Relaxed crystal structures

Rb2Pb2S3 (I213), relaxed in r2SCAN+rVV10:
{"group": "I2_13", "cell": {"a": 9.959}, "sites": [["Rb", "8a", 0.0396, 0.0396, 0.0396], ["Pb", "8a", 0.2619, 0.2619, 0.2619], ["S", "12b", 0.3154, 0, 0.25]]}

Hg3S2F2 (I213), relaxed in r2SCAN+rVV10:
{"group": "I2_13", "cell": {"a": 8.09}, "sites": [["Hg", "12b", 0.3286, 0, 0.25], ["S", "8a", 0.2918, 0.2918, 0.2918], ["F", "8a", 0.0389, 0.0389, 0.0389]]}

Rb2Pb2O3 (I213), relaxed in r2SCAN+rVV10:
{"group": "I2_13", "cell": {"a": 8.658}, "sites": [["Rb", "8a", 0.0158, 0.0158, 0.0158], ["Pb", "8a", 0.25, 0.25, 0.25], ["O", "12b", 0.2746, 0, 0.25]]}

Rb2Pb2O3 (I213), relaxed in HSEsol:
{"group": "I2_13", "cell": {"a": 8.66}, "sites": [["Rb", "8a", 0.0154, 0.0154, 0.0154], ["Pb", "8a", 0.2476, 0.2476, 0.2476], ["O", "12b", 0.2725, 0, 0.25]]}

Hg3S2Cl2 (I213), relaxed in r2SCAN+rVV10:
{"group": "I2_13", "cell": {"a": 8.941}, "sites": [["Hg", "12b", 0.3032, 0, 0.25], ["S", "8a", 0.2681, 0.2681, 0.2681], ["Cl", "8a", 0.0131, 0.0131, 0.0131]]}

K2Pb2O3 (I213), relaxed in r2SCAN+rVV10:
{"group": "I2_13", "cell": {"a": 8.35}, "sites": [["K", "8a", 0.0247, 0.0247, 0.0247], ["Pb", "8a", 0.2593, 0.2593, 0.2593], ["O", "12b", 0.2883, 0, 0.25]]}

Cs2Pb2O3 (I213), relaxed in r2SCAN+rVV10:
{"group": "I2_13", "cell": {"a": 9.004}, "sites": [["Cs", "8a", 0.0064, 0.0064, 0.0064], ["Pb", "8a", 0.2405, 0.2405, 0.2405], ["O", "12b", 0.2588, 0, 0.25]]}

K2Sn2O3 (I213), relaxed in r2SCAN+rVV10:
{"group": "I2_13", "cell": {"a": 8.278}, "sites": [["K", "8a", 0.01, 0.01, 0.01], ["Sn", "8a", 0.2471, 0.2471, 0.2471], ["O", "12b", 0.2693, 0, 0.25]]}

Na2Sn2O3 (I213), relaxed in r2SCAN+rVV10:
{"group": "I2_13", "cell": {"a": 7.663}, "sites": [["Na", "8a", 0.0284, 0.0284, 0.0284], ["Sn", "8a", 0.2673, 0.2673, 0.2673], ["O", "12b", 0.2948, 0, 0.25]]}

Hg3Se2Cl2 (I213), relaxed in r2SCAN+rVV10:
{"group": "I2_13", "cell": {"a": 9.058}, "sites": [["Hg", "12b", 0.3084, 0, 0.25], ["Se", "8a", 0.2768, 0.2768, 0.2768], ["Cl", "8a", 0.0189, 0.0189, 0.0189]]}

Hg3Se2F2 (I213), relaxed in r2SCAN+rVV10:
{"group": "I2_13", "cell": {"a": 8.296}, "sites": [["Hg", "12b", 0.3229, 0, 0.25], ["Se", "8a", 0.2969, 0.2969, 0.2969], ["F", "8a", 0.0425, 0.0425, 0.0425]]}

Hg3Te2Cl2 (I213), relaxed in r2SCAN+rVV10:
{"group": "I2_13", "cell": {"a": 9.312}, "sites": [["Hg", "12b", 0.3129, 0, 0.25], ["Te", "8a", 0.2861, 0.2861, 0.2861], ["Cl", "8a", 0.0272, 0.0272, 0.0272]]}

Hg3Te2Br2 (I213), relaxed in r2SCAN+rVV10:
{"group": "I2_13", "cell": {"a": 9.574}, "sites": [["Hg", "12b", 0.3084, 0, 0.25], ["Te", "8a", 0.2794, 0.2794, 0.2794], ["Br", "8a", 0.0199, 0.0199, 0.0199]]}
